Relaxed structures from a DFT study of these cases:
- an O vacancy near the interface of amorphous SiO2 on amorphous InGaZnO4 (model 2)
- an O vacancy with added H near the interface of amorphous SiO2 on amorphous InGaZnO4 (model 2)

They can include metastable forms and reference structures, such as a clean host or a free molecule. Learned potentials proposed many of the starting structures, and made any amorphous part.

A periodic cell (Ga20HIn20O149Si35Zn20, charge +1), relaxed in r2SCAN:
245
Lattice="11 0 0 0 11 0 0 0 26.7144" pbc="T T T"
In 10.98 9.027 0.048
In 8.398 5.791 0.088
Zn 9.012 1.151 0.217
O 6.976 1.453 0.152
O 3.513 9.042 0.153
O 7.234 3.957 0.542
Zn 10.714 3.506 0.608
O 6.705 6.908 0.748
Zn 5.87 0.167 0.943
O 6.774 9.48 0.908
O 9.725 10.535 0.985
Ga 2.53 10.507 1.086
Zn 2.649 7.554 1.234
O 9.72 7.793 1.276
Zn 2.344 2.549 1.694
O 3.941 6.232 1.696
O 4.211 0.053 1.782
O 9.53 2.398 1.795
O 1.429 9.17 1.816
O 1.005 4.071 2.016
O 1.6 0.845 2.129
O 9.066 5.321 2.094
In 8.48 9.215 2.247
Zn 10.7 6.546 2.333
Zn 10.542 0.715 2.428
In 7.876 3.433 2.569
In 5.705 6.659 2.585
O 3.497 3.304 2.978
O 1.47 6.825 2.953
In 2.814 5.229 3.18
O 6.587 1.999 3.364
Ga 4.538 10.26 3.444
O 7.45 7.641 3.454
O 8.931 10.792 3.545
O 6.731 5.066 3.644
Ga 1.618 8.582 3.636
O 3.521 8.75 3.716
In 0.036 3.594 3.786
Ga 8.474 5.984 3.819
O 6.331 10.181 3.771
Zn 4.8 2.384 4.006
Zn 1.894 0.789 4.179
O 0.169 1.628 4.26
Ga 7.354 0.647 4.392
O 9.119 4.056 4.392
O 4.407 6.243 4.43
O 10.047 6.74 4.409
O 3.807 0.623 4.472
O 0.898 10.002 4.625
O 1.527 4.62 5.079
Zn 6.856 8.679 5.108
Zn 10.09 0.12 5.156
Ga 5.709 5.139 5.317
Ga 3.699 7.696 5.469
O 8.588 1.316 5.639
O 4.561 3.621 5.612
O 1.783 7.777 5.554
O 4.995 9.005 5.985
Ga 2.748 3.608 6.138
In 0.241 6.34 6.076
O 6.628 6.739 6.116
O 8.247 9.562 6.143
O 6.115 0.952 6.24
O 2.419 1.785 6.444
In 8.961 3.224 6.375
O 7.007 4.232 6.425
In 4.234 0.066 6.484
Ga 1.066 9.486 6.471
O 10.977 10.982 6.954
O 9.519 5.32 7.074
O 3.962 6.662 7.072
Zn 6.068 2.685 7.198
Zn 7.805 0.351 7.266
O 10.831 3.005 7.317
Ga 7.721 5.816 7.301
O 2.659 9.866 7.298
O 10.844 8.318 7.434
Ga 0.855 1.494 7.489
Zn 5.556 7.753 7.484
Ga 9.035 8.837 7.598
O 2.793 4.119 7.899
O 7.966 2.232 8.132
O 1.021 6.091 8.164
Ga 2.924 5.936 8.381
O 8.175 7.398 8.389
Zn 10.876 4.523 8.509
O 4.385 0.577 8.574
Zn 3.294 2.412 8.748
O 8.372 10.12 8.817
O 5.288 3.036 8.987
O 7.147 5.255 9.05
O 5.405 8.653 9.105
O 1.562 1.64 9.2
Ga 0.64 7.806 9.21
In 3.538 9.645 9.177
O 2.568 7.674 9.554
Ga 8.628 2.646 9.779
Ga 5.641 4.647 9.8
Ga 8.718 6.133 9.821
O 4.06 5.606 9.91
O 9.479 4.37 10.013
O 0.535 9.573 10.001
Zn 9.857 10.578 10.039
In 5.47 1.243 10.236
O 9.973 1.494 10.248
O 10.278 7.114 10.214
In 7.091 8.865 10.272
Ga 0.596 2.377 10.634
O 3.722 2.423 10.967
O 3.51 10.584 11.038
O 7.335 2.125 11.058
O 7.844 6.995 11.216
Ga 3.673 7.085 11.16
O 6.127 10.549 11.259
H 3.092 1.82 11.418
O 8.749 9.65 11.537
O 5.651 4.526 11.741
In 1.559 10.173 11.704
Zn 10.942 4.528 11.793
Ga 3.764 4.056 11.895
O 5.302 7.804 11.903
O 1.188 1.245 12.026
In 9.68 7.851 12.249
O 2.696 8.298 12.25
O 3.071 5.723 12.355
In 7.599 0.292 12.473
Zn 7.002 3.313 12.654
O 10.887 6.202 12.715
In 4.399 9.635 12.745
In 6.67 6.382 12.838
Zn 1.462 7.106 13.19
O 0.339 9.034 13.318
O 3.03 3.385 13.449
O 8.067 4.717 13.446
O 6.162 1.827 13.461
O 10.402 3.498 13.653
O 9.002 0.782 13.778
In 1.089 2.218 13.81
O 2.478 10.503 13.756
O 8.219 7.527 13.862
O 5.673 10.471 14.142
Si 9.194 4.142 14.54
In 3.37 5.143 14.46
O 5.288 6.204 14.461
Si 1.171 9.893 14.466
Si 5.646 0.983 14.756
O 0.201 0.132 14.908
Si 9.56 0.049 15.077
O 2.094 6.595 15.145
O 4.193 1.476 15.288
O 8.967 9.563 15.256
O 8.293 3.091 15.397
Si 8.205 8.152 15.361
O 1.732 2.647 15.643
O 4.049 8.241 15.622
O 9.801 5.127 15.699
Si 5.331 7.251 15.739
O 6.629 8.172 15.783
O 1.488 9.033 15.791
O 6.659 1.16 16.021
Si 3.224 2.43 16.142
Si 2.533 7.853 16.106
O 3.962 3.985 16.212
O 9.251 0.86 16.43
Si 8.029 1.911 16.465
O 8.909 7.344 16.553
O 5.127 6.252 16.999
Si 9.404 5.903 17.077
Si 4.697 4.771 17.489
O 3.122 1.936 17.655
O 2.582 7.582 17.674
O 5.949 3.909 17.927
O 8.243 5.122 17.894
O 8.03 2.473 17.978
O 10.582 6.181 18.152
O 0.727 0.797 18.413
Si 7.452 3.868 18.536
O 3.633 4.861 18.668
Si 1.995 1.783 18.795
O 1.389 3.207 19.256
Si 2.586 7.944 19.257
O 9.86 9.782 19.259
O 3.007 9.475 19.527
Si 10.839 0.064 19.573
Si 10.856 6.561 19.718
O 1.127 7.55 19.798
O 2.879 1.109 19.975
O 7.428 3.895 20.145
O 3.645 7.048 20.064
Si 3.796 5.454 20.181
O 9.901 1.145 20.356
O 9.673 7.431 20.424
O 0.124 5.162 20.509
Si 9.274 8.995 20.602
O 0.95 10.534 20.642
Si 2.548 10.643 20.563
Si 1.25 3.998 20.665
O 5.268 5.217 20.718
O 2.652 4.731 21.05
O 7.681 9.054 20.959
Si 6.512 4.446 21.374
Si 9.372 0.595 21.798
O 0.964 2.866 21.783
O 9.804 9.983 21.836
O 7.75 0.543 21.893
O 3.169 10.555 22.021
O 5.89 3.234 22.242
Si 7.216 10.017 22.214
O 7.327 5.487 22.267
O 5.623 9.884 22.304
O 10.018 1.52 22.949
Si 4.399 10.629 23.04
Si 0.444 2.265 23.182
O 4.909 1.106 23.431
O 9.602 4.985 23.41
O 8.812 7.411 23.37
Si 8.25 5.889 23.528
Si 5.325 2.644 23.618
O 7.813 9.733 23.705
O 1.369 1.216 24.023
O 3.962 3.377 24.175
O 0.463 3.48 24.234
O 0.922 6.01 24.283
Si 8.853 8.679 24.378
O 3.887 9.922 24.39
Si 10.764 4.894 24.503
O 6.474 2.857 24.755
O 3.195 7.355 24.804
O 10.289 9.194 24.832
O 7.545 5.652 24.933
Si 2.04 6.375 25.393
Si 3.988 8.656 25.375
O 5.566 8.308 25.455
Si 1.198 1.263 25.648
Si 3.46 3.527 25.704
O 8.149 8.199 25.793
O 2.744 4.96 25.912
O 10.225 4.907 26.056
O 10.781 1.826 26.202
O 2.377 2.361 26.244
O 1.523 10.8 26.252
Si 6.364 2.919 26.373
Si 6.725 8.25 26.546
O 1.287 7.145 26.602
O 4.755 3.18 26.666

A periodic cell (Ga20HIn20O149Si35Zn20, charge +2, net moment 1 μB), relaxed in r2SCAN:
245
Lattice="11 0 0 0 11 0 0 0 26.7144" pbc="T T T"
In 10.981 9.022 0.035
In 8.409 5.797 0.088
Zn 9.023 1.156 0.216
O 6.989 1.463 0.165
O 3.522 9.035 0.15
Zn 10.736 3.51 0.592
O 7.246 3.961 0.551
O 6.709 6.905 0.748
Zn 5.866 0.16 0.901
O 6.764 9.473 0.903
O 9.726 10.534 0.981
Ga 2.537 10.498 1.073
Zn 2.656 7.546 1.218
O 9.722 7.79 1.273
Zn 2.368 2.537 1.682
O 3.938 6.221 1.699
O 4.216 0.055 1.767
O 9.571 2.411 1.825
O 1.439 9.161 1.807
O 1.033 4.07 2.003
O 1.604 0.838 2.128
O 9.081 5.322 2.106
In 8.475 9.213 2.229
Zn 10.703 6.551 2.331
Zn 10.558 0.697 2.416
In 7.888 3.434 2.567
In 5.708 6.646 2.577
O 3.475 3.28 3.023
O 1.464 6.816 2.97
In 2.806 5.216 3.165
O 6.605 2.008 3.383
Ga 4.55 10.25 3.419
O 7.448 7.636 3.451
O 8.938 10.784 3.537
O 6.744 5.061 3.646
Ga 1.632 8.577 3.619
In 0.026 3.56 3.736
O 3.535 8.738 3.716
Ga 8.481 5.987 3.822
O 6.339 10.177 3.771
Zn 4.813 2.372 4.008
Zn 1.912 0.78 4.159
O 0.189 1.617 4.294
Ga 7.37 0.64 4.382
O 9.141 4.053 4.409
O 4.414 6.222 4.432
O 10.033 6.754 4.443
O 3.824 0.606 4.463
O 0.915 9.983 4.618
Zn 10.099 0.083 5.133
O 1.512 4.608 5.09
Zn 6.865 8.67 5.092
Ga 5.73 5.13 5.314
Ga 3.71 7.676 5.46
O 8.605 1.289 5.648
O 4.587 3.613 5.637
O 1.796 7.76 5.573
O 5.007 8.98 5.985
Ga 2.761 3.615 6.12
In 0.261 6.31 6.064
O 6.648 6.713 6.134
O 8.251 9.541 6.141
O 6.13 0.939 6.237
O 2.447 1.789 6.42
In 8.99 3.192 6.373
O 7.043 4.216 6.42
In 4.261 0.034 6.46
Ga 1.078 9.446 6.459
O 10.975 10.935 6.933
O 9.565 5.275 7.126
O 3.974 6.643 7.077
Zn 6.072 2.681 7.163
Zn 7.807 0.329 7.258
Ga 7.76 5.78 7.298
O 2.662 9.878 7.295
Ga 0.88 1.441 7.404
O 10.815 2.932 7.41
Zn 5.571 7.737 7.475
O 10.849 8.294 7.457
Ga 9.035 8.809 7.589
O 2.765 4.098 7.904
O 7.971 2.218 8.147
O 1.045 6.085 8.2
Ga 2.945 5.918 8.384
O 8.19 7.358 8.383
Zn 10.942 4.498 8.506
O 4.42 0.581 8.557
Zn 3.324 2.388 8.688
O 8.336 10.078 8.814
O 5.309 3.067 8.959
O 1.626 1.488 9.12
O 7.269 5.147 9.08
O 5.391 8.64 9.095
Ga 0.642 7.791 9.221
In 3.544 9.665 9.166
O 2.574 7.689 9.582
Ga 8.619 2.642 9.787
Ga 5.689 4.661 9.791
Ga 8.745 6.154 9.822
O 4.097 5.61 9.909
O 0.484 9.553 10.029
Zn 9.794 10.517 10.04
In 5.512 1.286 10.193
O 9.93 1.438 10.246
O 9.568 4.336 10.18
O 10.304 7.083 10.264
In 7.037 8.873 10.296
Ga 0.602 2.155 10.476
O 3.734 2.455 10.92
O 3.471 10.584 11.031
O 7.338 2.149 11.075
O 7.838 6.997 11.209
Ga 3.661 7.114 11.159
O 6.088 10.587 11.25
H 3.134 1.845 11.397
O 8.684 9.667 11.556
O 5.679 4.557 11.743
In 1.543 10.152 11.701
Ga 3.789 4.089 11.859
O 5.298 7.846 11.883
O 1.187 1.282 11.993
Zn 10.384 4.667 11.987
O 3.06 5.738 12.334
In 9.649 7.924 12.278
O 2.692 8.31 12.297
In 7.526 0.29 12.528
Zn 7.011 3.335 12.667
In 4.378 9.67 12.744
O 10.815 6.29 12.837
In 6.648 6.407 12.825
Zn 1.46 7.106 13.211
O 0.319 9.099 13.296
O 3.028 3.395 13.395
O 8.172 4.716 13.392
O 6.134 1.884 13.481
O 10.427 3.492 13.636
O 2.443 10.582 13.743
O 8.984 0.785 13.772
In 1.148 2.196 13.805
O 8.172 7.546 13.854
O 5.681 10.519 14.115
In 3.365 5.132 14.454
O 5.289 6.208 14.452
Si 1.154 9.932 14.461
Si 9.216 4.125 14.569
Si 5.62 1.025 14.766
O 0.184 0.167 14.919
Si 9.54 0.058 15.078
O 2.097 6.592 15.143
O 8.969 9.56 15.239
O 4.156 1.485 15.286
O 8.284 3.082 15.38
Si 8.19 8.156 15.361
O 1.736 2.714 15.626
O 4.042 8.254 15.591
O 9.831 5.093 15.722
Si 5.323 7.263 15.732
O 6.619 8.188 15.792
O 1.485 9.038 15.753
O 6.626 1.191 16.033
Si 2.531 7.864 16.095
Si 3.212 2.455 16.158
O 3.971 3.994 16.208
O 9.215 0.854 16.433
Si 8.007 1.918 16.479
O 8.914 7.323 16.518
O 5.109 6.267 16.989
Si 9.416 5.901 17.086
Si 4.696 4.787 17.493
O 3.095 1.947 17.657
O 2.579 7.615 17.663
O 5.954 3.931 17.92
O 8.248 5.131 17.895
O 8.028 2.491 17.979
O 10.589 6.2 18.153
O 0.711 0.81 18.418
Si 7.45 3.886 18.546
O 3.627 4.867 18.666
Si 1.976 1.795 18.81
O 1.376 3.222 19.262
Si 2.588 7.962 19.255
O 9.85 9.793 19.26
O 3.008 9.49 19.53
Si 10.828 0.072 19.582
Si 10.857 6.576 19.725
O 1.131 7.561 19.795
O 2.868 1.122 19.98
O 3.652 7.058 20.045
O 7.426 3.908 20.151
Si 3.79 5.464 20.18
O 9.893 1.154 20.364
O 9.672 7.443 20.424
O 0.115 5.176 20.514
Si 9.266 9.005 20.605
O 0.944 10.541 20.643
Si 2.542 10.654 20.569
Si 1.241 4.013 20.673
O 5.261 5.218 20.717
O 2.643 4.749 21.049
O 7.674 9.06 20.96
Si 6.505 4.455 21.381
Si 9.364 0.602 21.806
O 0.959 2.881 21.791
O 9.798 9.99 21.839
O 7.742 0.549 21.903
O 3.162 10.57 22.028
O 5.89 3.237 22.246
Si 7.208 10.021 22.216
O 7.316 5.498 22.273
O 5.615 9.887 22.302
O 10.016 1.524 22.958
Si 4.396 10.635 23.043
Si 0.441 2.27 23.186
O 4.913 1.108 23.442
O 9.595 4.981 23.412
O 8.816 7.41 23.374
Si 8.247 5.892 23.532
Si 5.33 2.646 23.622
O 7.803 9.73 23.707
O 1.372 1.221 24.024
O 3.968 3.38 24.181
O 0.458 3.479 24.247
O 0.919 6.01 24.278
Si 8.85 8.682 24.375
O 3.888 9.924 24.393
Si 10.76 4.895 24.5
O 6.479 2.86 24.762
O 3.192 7.352 24.8
O 10.285 9.205 24.828
O 7.545 5.656 24.94
Si 2.038 6.372 25.387
O 5.567 8.296 25.446
Si 3.99 8.652 25.366
Si 1.204 1.263 25.646
Si 3.466 3.53 25.707
O 8.153 8.201 25.796
O 2.74 4.959 25.915
O 10.229 4.914 26.059
O 10.789 1.824 26.213
O 1.524 10.797 26.249
O 2.386 2.357 26.251
Si 6.372 2.927 26.378
Si 6.723 8.242 26.537
O 1.286 7.142 26.6
O 4.76 3.187 26.676

A periodic cell (Ga20HIn20O149Si35Zn20, charge +2, net moment 1 μB), relaxed in r2SCAN:
245
Lattice="11 0 0 0 11 0 0 0 26.7144" pbc="T T T"
In 0.039 9.03 0.04
O 7.045 1.454 0.144
In 8.45 5.785 0.066
Zn 9.081 1.157 0.214
O 3.578 9.028 0.159
O 7.305 3.95 0.532
Zn 10.788 3.514 0.589
O 6.751 6.887 0.751
Zn 5.926 0.153 0.889
O 6.825 9.463 0.895
O 9.786 10.54 0.984
Ga 2.601 10.503 1.08
Zn 2.706 7.54 1.215
O 9.785 7.8 1.282
Zn 2.423 2.547 1.679
O 3.988 6.218 1.709
O 4.287 0.039 1.77
O 9.62 2.416 1.818
O 1.497 9.165 1.802
O 1.08 4.075 2.003
O 1.682 0.844 2.139
O 9.126 5.327 2.099
In 8.527 9.208 2.229
Zn 10.754 6.546 2.33
Zn 10.631 0.701 2.41
In 7.939 3.438 2.559
In 5.755 6.645 2.589
O 3.517 3.278 3.04
O 1.512 6.822 2.968
In 2.851 5.219 3.173
O 6.661 2.002 3.367
Ga 4.619 10.232 3.424
O 7.499 7.629 3.456
O 8.989 10.784 3.522
Ga 1.692 8.582 3.611
In 0.073 3.553 3.737
O 6.794 5.058 3.652
O 3.596 8.722 3.719
Ga 8.535 5.987 3.823
O 6.408 10.162 3.781
Zn 4.87 2.357 4.007
Zn 1.987 0.809 4.191
O 0.212 1.601 4.265
Ga 7.434 0.636 4.359
O 9.19 4.065 4.412
O 3.923 0.584 4.468
O 4.459 6.217 4.454
O 10.079 6.752 4.469
O 0.99 9.985 4.612
Zn 10.127 0.057 5.112
O 1.557 4.624 5.078
Zn 6.917 8.657 5.111
Ga 5.785 5.123 5.321
Ga 3.758 7.675 5.474
O 8.64 1.297 5.642
O 4.651 3.607 5.623
O 1.84 7.753 5.588
O 5.055 8.979 5.999
Ga 2.824 3.6 6.059
In 0.306 6.301 6.088
O 8.321 9.543 6.124
O 2.442 1.78 6.202
O 6.673 6.723 6.157
O 6.175 0.951 6.293
In 9.023 3.209 6.374
O 7.089 4.223 6.445
In 4.324 0.035 6.49
Ga 1.137 9.439 6.451
O 0 10.917 6.892
O 3.999 6.668 7.118
Ga 0.933 1.444 7.229
Zn 6.138 2.678 7.234
O 9.6 5.299 7.199
Zn 7.856 0.355 7.259
O 10.886 2.956 7.328
Ga 7.779 5.799 7.324
O 2.708 9.894 7.297
Zn 5.587 7.763 7.518
O 10.915 8.307 7.501
Ga 9.104 8.833 7.578
O 2.823 4.056 7.847
O 8.069 2.251 8.162
O 1.101 6.087 8.254
Ga 2.976 5.854 8.367
O 8.205 7.424 8.4
Zn 10.988 4.477 8.54
O 4.432 0.61 8.623
Zn 3.369 2.444 8.794
O 8.418 10.128 8.792
O 1.666 1.416 8.934
O 5.406 3.053 9.007
O 7.209 5.255 9.094
O 5.406 8.718 9.119
In 3.533 9.739 9.208
Ga 0.667 7.819 9.27
O 2.574 7.8 9.672
Ga 5.659 4.67 9.817
Ga 8.729 6.197 9.834
Ga 8.57 2.645 9.852
O 4.045 5.61 9.935
Zn 9.854 10.566 10.038
Ga 0.568 2.3 10.077
O 0.54 9.625 10.088
O 9.457 4.363 10.249
In 7.12 8.941 10.217
O 10.297 7.128 10.28
In 5.316 1.313 10.425
O 9.945 1.492 10.351
O 3.651 2.612 10.872
O 3.505 10.685 11.132
O 7.325 2.123 11.154
O 7.821 7.041 11.235
Ga 3.567 7.164 11.199
O 6.137 10.573 11.331
H 2.445 1.984 11.398
O 8.722 9.711 11.523
O 1.452 1.742 11.635
Ga 3.698 4.173 11.819
O 5.646 4.597 11.776
In 1.552 10.235 11.77
O 5.243 7.759 11.879
Zn 10.152 4.743 12.034
O 2.933 5.814 12.339
In 9.56 7.919 12.321
O 2.705 8.483 12.429
In 7.652 0.341 12.535
Zn 6.894 3.334 12.722
In 4.581 9.611 12.658
In 6.584 6.374 12.826
O 10.741 6.287 12.88
Zn 1.382 7.184 13.241
O 0.19 8.939 13.325
O 2.948 3.48 13.399
O 8.128 4.704 13.41
O 6.117 1.787 13.479
O 10.32 3.425 13.552
O 1.233 0.194 13.656
In 1.115 2.311 13.651
O 7.995 7.603 13.895
O 9.03 0.466 13.978
O 5.562 10.457 14.229
In 3.226 5.154 14.511
O 5.224 6.005 14.475
Si 0.711 9.925 14.528
Si 9.169 4.052 14.564
Si 5.506 0.988 14.774
O 3.978 1.412 15.137
O 2.082 6.744 15.125
O 8.23 2.989 15.324
O 1.99 9.347 15.292
Si 9.136 10.77 15.428
Si 8.028 7.998 15.478
O 1.538 2.543 15.593
O 4.23 8.22 15.564
O 8.06 9.587 15.593
O 10.621 10.189 15.647
O 9.847 4.965 15.721
Si 5.229 6.981 15.805
Si 2.651 8.056 15.957
O 6.41 1.319 16.091
Si 3.023 2.299 16.091
O 3.739 3.834 16.226
O 6.688 7.438 16.187
O 9.23 7.355 16.324
Si 7.842 1.966 16.531
O 8.939 0.807 16.628
Si 9.533 5.922 17.017
O 4.477 6.128 16.952
O 6.069 4.144 17.45
Si 4.553 4.594 17.453
O 2.396 8.001 17.527
O 3.003 1.747 17.581
O 8.304 5.312 17.876
O 7.969 2.656 17.979
O 10.7 6.177 18.096
O 0.663 0.739 18.426
Si 7.388 4.096 18.405
Si 1.944 1.7 18.796
O 3.912 4.389 18.886
Si 2.566 7.957 19.142
O 1.388 3.157 19.227
O 9.819 9.739 19.28
Si 10.813 0 19.6
O 3.645 6.861 19.588
Si 10.877 6.529 19.69
O 3.089 9.384 19.67
O 1.171 7.487 19.79
O 2.849 1.047 19.966
O 7.1 4.157 19.974
Si 3.777 5.381 20.186
O 9.909 1.094 20.401
O 0.04 5.095 20.446
O 9.689 7.389 20.395
Si 1.191 3.963 20.628
Si 9.265 8.941 20.627
O 0.95 10.444 20.629
Si 2.549 10.592 20.607
O 2.532 4.796 21.01
O 7.678 8.992 20.999
O 5.093 5.411 21.077
Si 6.425 4.574 21.397
Si 9.385 0.541 21.841
O 0.943 2.836 21.761
O 7.764 0.495 21.929
O 9.81 9.925 21.862
O 3.152 10.594 22.078
O 5.955 3.261 22.221
O 7.409 5.511 22.227
Si 7.212 9.974 22.239
O 5.615 9.868 22.305
O 10.046 1.467 22.986
Si 4.419 10.649 23.053
Si 0.465 2.241 23.18
O 4.964 1.123 23.403
O 9.657 4.97 23.394
O 8.896 7.4 23.377
Si 8.312 5.883 23.51
Si 5.389 2.658 23.595
O 7.803 9.681 23.732
O 1.418 1.211 24.02
O 4.028 3.391 24.163
O 0.505 3.464 24.224
O 0.977 6 24.27
Si 8.893 8.666 24.385
O 3.949 9.956 24.428
Si 10.817 4.885 24.487
O 6.535 2.852 24.74
O 3.235 7.373 24.787
O 10.312 9.226 24.842
O 7.594 5.634 24.908
Si 2.093 6.377 25.376
O 5.617 8.285 25.447
Si 4.043 8.659 25.372
Si 1.263 1.266 25.644
Si 3.526 3.537 25.691
O 8.205 8.152 25.802
O 2.808 4.969 25.902
O 10.278 4.908 26.044
O 10.85 1.828 26.213
O 2.444 2.366 26.237
O 1.588 10.804 26.254
Si 6.429 2.918 26.357
Si 6.772 8.224 26.54
O 1.338 7.141 26.591
O 4.82 3.186 26.658

A periodic cell (Ga20HIn20O149Si35Zn20, charge +2, net moment 1 μB), relaxed in r2SCAN:
245
Lattice="11 0 0 0 11 0 0 0 26.7144" pbc="T T T"
In 10.982 9.027 0.014
In 8.418 5.819 0.084
O 3.533 9.022 0.137
Zn 9.024 1.166 0.209
O 6.995 1.482 0.163
O 7.243 3.98 0.549
Zn 10.745 3.518 0.581
O 6.701 6.914 0.728
Zn 5.874 0.171 0.883
O 6.766 9.484 0.874
O 9.727 10.539 0.963
Ga 2.549 10.489 1.052
Zn 2.662 7.534 1.195
O 9.717 7.795 1.248
O 4.224 0.052 1.745
Zn 2.375 2.529 1.684
O 3.937 6.201 1.676
O 9.585 2.418 1.819
O 1.445 9.154 1.781
O 1.046 4.066 1.993
O 1.615 0.826 2.109
O 9.091 5.332 2.091
In 8.47 9.223 2.208
Zn 10.705 6.567 2.312
Zn 10.571 0.693 2.398
In 7.905 3.445 2.557
In 5.707 6.638 2.554
O 1.468 6.813 2.954
O 3.448 3.261 3.066
In 2.807 5.212 3.149
O 6.621 2.017 3.362
O 7.446 7.642 3.417
Ga 4.575 10.245 3.396
O 8.95 10.791 3.516
O 6.758 5.064 3.629
Ga 1.649 8.576 3.585
In 0.038 3.546 3.725
O 3.556 8.729 3.677
O 6.368 10.187 3.73
Ga 8.485 6.002 3.802
Zn 4.838 2.369 3.995
Zn 1.941 0.773 4.132
O 0.21 1.602 4.271
O 3.855 0.597 4.437
Ga 7.384 0.655 4.373
O 9.163 4.074 4.394
O 4.434 6.22 4.404
O 10.025 6.806 4.407
O 0.941 9.975 4.586
Zn 10.103 0.078 5.105
O 1.518 4.607 5.087
Zn 6.886 8.684 5.054
Ga 5.757 5.145 5.306
Ga 3.742 7.689 5.417
O 8.63 1.312 5.629
O 4.617 3.624 5.63
O 1.819 7.75 5.553
O 5.027 9.002 5.947
Ga 2.804 3.594 6.05
In 0.227 6.347 6.033
O 6.701 6.721 6.099
O 8.261 9.561 6.113
O 6.154 0.95 6.199
O 2.484 1.777 6.341
In 9.025 3.217 6.37
O 7.063 4.223 6.41
Ga 1.099 9.411 6.418
In 4.277 0.068 6.454
O 10.973 10.878 6.893
O 4.051 6.653 7.019
O 9.617 5.264 7.092
Zn 7.817 0.343 7.234
Zn 6.113 2.672 7.175
Ga 0.945 1.345 7.317
O 10.888 2.852 7.294
Ga 7.816 5.773 7.265
O 2.663 9.898 7.262
Zn 5.639 7.771 7.431
O 10.85 8.275 7.436
Ga 9.046 8.831 7.558
O 2.705 4.129 7.866
O 8.009 2.231 8.111
O 1.138 6.142 8.149
Zn 0.653 4.295 8.159
O 8.191 7.376 8.338
Ga 3.037 6.024 8.362
O 4.437 0.6 8.552
Zn 3.347 2.471 8.776
O 8.34 10.085 8.792
O 5.372 3.082 8.93
O 1.666 1.417 9.029
O 5.408 8.677 9.044
O 7.351 5.128 9.082
In 3.56 9.692 9.129
Ga 0.639 7.778 9.21
O 2.587 7.722 9.576
Ga 8.501 2.522 9.814
Ga 5.731 4.654 9.792
O 4.21 5.721 9.83
Ga 8.731 6.225 9.792
O 0.455 9.52 10.041
Zn 9.791 10.518 10.025
O 9.93 1.441 10.142
H 10.308 4.161 10.159
O 10.327 7.011 10.252
In 7.012 8.934 10.282
In 5.244 1.307 10.375
Ga 0.649 2.084 10.377
O 9.399 4.266 10.525
O 3.623 2.603 10.79
O 3.469 10.596 11.006
O 7.265 2.108 11.127
Ga 3.663 7.122 11.146
O 7.837 7.045 11.195
O 6.041 10.593 11.293
O 8.662 9.706 11.543
In 1.537 10.195 11.681
Ga 3.76 4.035 11.84
O 5.729 4.601 11.759
O 5.287 7.879 11.848
O 0.951 1.244 11.966
O 3.08 5.722 12.289
In 9.632 7.982 12.278
O 2.702 8.337 12.311
Zn 10.08 4.751 12.4
In 7.489 0.304 12.551
Zn 6.988 3.342 12.719
In 4.377 9.688 12.723
In 6.587 6.443 12.775
O 10.794 6.391 12.9
Zn 1.468 7.149 13.224
O 0.311 9.143 13.263
O 3.061 3.391 13.425
O 6.12 1.89 13.548
O 8.269 4.595 13.51
O 2.356 10.713 13.731
In 1.278 2.103 13.77
O 10.47 3.364 13.777
O 8.134 7.501 13.828
O 8.877 0.71 13.891
O 5.633 10.51 14.133
In 3.374 5.136 14.437
O 5.285 6.216 14.441
Si 1.111 9.969 14.454
Si 9.259 3.943 14.731
Si 5.584 1.002 14.807
O 0.121 0.14 14.992
O 2.109 6.594 15.131
Si 9.493 10.969 15.158
O 4.122 1.469 15.313
O 9.031 9.427 15.264
Si 8.185 8.064 15.356
O 8.272 2.961 15.524
O 1.724 2.677 15.623
O 4.051 8.255 15.598
Si 5.324 7.258 15.733
O 1.507 9.042 15.701
O 9.895 4.939 15.842
O 6.622 8.18 15.793
O 6.554 1.112 16.105
Si 2.535 7.869 16.081
Si 3.195 2.461 16.175
O 3.963 3.997 16.21
O 9.121 0.686 16.548
O 8.854 7.16 16.489
Si 7.944 1.782 16.593
O 5.117 6.255 16.983
Si 9.425 5.806 17.144
Si 4.697 4.779 17.494
O 3.089 1.985 17.686
O 2.554 7.633 17.653
O 5.953 3.918 17.926
O 8.293 5.013 17.974
O 7.946 2.367 18.087
O 10.578 6.214 18.19
O 0.697 0.84 18.424
Si 7.426 3.806 18.599
O 3.631 4.874 18.668
Si 1.96 1.824 18.825
Si 2.579 7.981 19.244
O 1.358 3.252 19.275
O 9.837 9.812 19.263
O 2.997 9.512 19.514
Si 10.816 0.092 19.583
Si 10.855 6.597 19.756
O 1.131 7.58 19.806
O 2.847 1.145 19.996
O 3.653 7.079 20.025
O 7.386 3.856 20.198
Si 3.789 5.487 20.177
O 9.886 1.174 20.371
O 9.671 7.467 20.448
O 0.112 5.202 20.552
Si 9.259 9.028 20.612
O 0.931 10.549 20.638
Si 2.529 10.667 20.564
Si 1.239 4.039 20.69
O 5.258 5.247 20.722
O 7.666 9.085 20.958
O 2.643 4.777 21.052
Si 6.474 4.454 21.404
Si 9.357 0.623 21.813
O 0.966 2.899 21.801
O 9.79 10.012 21.845
O 7.735 0.571 21.913
O 3.152 10.571 22.021
Si 7.2 10.041 22.217
O 5.833 3.248 22.26
O 7.304 5.489 22.285
O 5.607 9.906 22.3
O 10.016 1.54 22.964
Si 4.38 10.639 23.041
Si 0.444 2.281 23.19
O 9.594 4.987 23.409
O 8.805 7.415 23.361
O 4.887 1.109 23.462
Si 8.244 5.894 23.531
Si 5.299 2.648 23.638
O 7.797 9.739 23.705
O 1.376 1.229 24.022
O 3.941 3.383 24.196
O 0.458 3.484 24.255
O 0.921 6.013 24.262
Si 8.848 8.688 24.36
O 3.868 9.913 24.381
Si 10.76 4.902 24.495
O 6.457 2.871 24.766
O 3.202 7.336 24.791
O 10.286 9.207 24.807
O 7.549 5.66 24.942
Si 3.993 8.642 25.35
Si 2.035 6.371 25.375
O 5.574 8.301 25.416
Si 1.205 1.262 25.644
Si 3.454 3.535 25.723
O 8.157 8.203 25.782
O 2.72 4.959 25.926
O 10.235 4.926 26.055
O 10.792 1.824 26.209
O 1.528 10.792 26.234
O 2.385 2.352 26.262
Si 6.367 2.945 26.382
Si 6.723 8.249 26.515
O 1.282 7.151 26.581
O 4.753 3.2 26.69
